Relaxed structures: SrFI on BiClTe

In the stack, the two sheets are strained by up to about 3% to share a cell.

The stack (Bi12Cl12F22I22Sr22Te12), relaxed in r2SCAN+rVV10:
102
Lattice="13.0329 0 0 -4.1175 14.6829 0 0 0 27.2614" pbc="T T F"
Cl 2.176 1.211 7.028
Cl 6.528 1.207 7.024
Cl 10.877 1.216 7.027
Cl 0.075 4.884 7.033
Cl 4.407 4.873 7.036
Cl 8.761 4.864 7.03
Cl -2.051 8.53 7.025
Cl 2.293 8.546 7.032
Cl 6.631 8.54 7.032
Cl 0.177 12.206 7.023
Cl 4.515 12.224 7.025
Cl 8.852 12.218 7.026
Bi 4.347 0.002 8.608
Bi 8.692 0 8.616
Bi 13.03 0 8.626
Bi 2.226 3.67 8.636
Bi 6.574 3.672 8.626
Bi 10.919 3.67 8.629
Bi 0.111 7.339 8.633
Bi 4.456 7.34 8.638
Bi 8.801 7.339 8.626
Bi -2.003 11.011 8.608
Bi 2.344 11.009 8.62
Bi 6.683 11.011 8.625
Te 0.055 2.463 10.386
Te 4.402 2.454 10.368
Te 8.751 2.469 10.368
Te 2.278 6.138 10.392
Te 6.621 6.135 10.38
Te 10.965 6.144 10.381
Te 0.155 9.823 10.363
Te 4.503 9.81 10.383
Te 8.842 9.806 10.362
Te -1.95 13.468 10.35
Te 2.398 13.49 10.35
Te 6.737 13.477 10.374
I 11.373 0.84 14.208
I 7.432 2.166 14.229
I 3.512 3.519 14.231
I -0.407 4.841 14.209
I 8.699 6.177 14.21
I 4.769 7.511 14.209
I 0.848 8.833 14.238
I 9.961 10.189 14.238
I 6.018 11.513 14.21
I 2.079 12.836 14.257
I -1.841 14.201 14.257
Sr 4.861 0.841 15.908
Sr 0.93 2.176 15.9
Sr 10.038 3.508 15.896
Sr 6.107 4.844 15.897
Sr 2.18 6.177 15.898
Sr -1.748 7.508 15.9
Sr 7.354 8.846 15.897
Sr 3.429 10.177 15.901
Sr -0.501 11.514 15.91
Sr 8.6 12.852 15.902
Sr 4.674 14.185 15.901
F 0.307 0.171 17.256
F 6.828 0.17 17.266
F 2.897 1.509 17.265
F 9.414 1.506 17.251
F 5.486 2.841 17.255
F 12.001 2.84 17.26
F 1.554 4.176 17.254
F 8.073 4.175 17.259
F 4.146 5.512 17.261
F 10.66 5.508 17.252
F 0.215 6.841 17.263
F 6.733 6.844 17.251
F 2.804 8.179 17.255
F 9.317 8.179 17.26
F -1.125 9.511 17.255
F 5.392 9.512 17.261
F 1.464 10.846 17.268
F 7.978 10.849 17.254
F -2.468 12.183 17.265
F 4.054 12.182 17.254
F 0.121 13.519 17.259
F 6.637 13.52 17.261
Sr 11.378 0.838 18.627
Sr 7.45 2.173 18.626
Sr 3.52 3.508 18.626
Sr -0.407 4.841 18.627
Sr 8.696 6.177 18.626
Sr 4.768 7.511 18.627
Sr 0.839 8.845 18.626
Sr 9.943 10.181 18.626
Sr 6.014 11.516 18.628
Sr 2.086 12.85 18.626
Sr -1.844 14.186 18.625
I 4.862 0.838 20.29
I 0.933 2.172 20.29
I 10.037 3.507 20.289
I 6.109 4.843 20.289
I 2.18 6.176 20.291
I -1.749 7.511 20.29
I 7.355 8.847 20.29
I 3.427 10.181 20.29
I -0.502 11.515 20.29
I 8.601 12.851 20.29
I 4.673 14.186 20.289
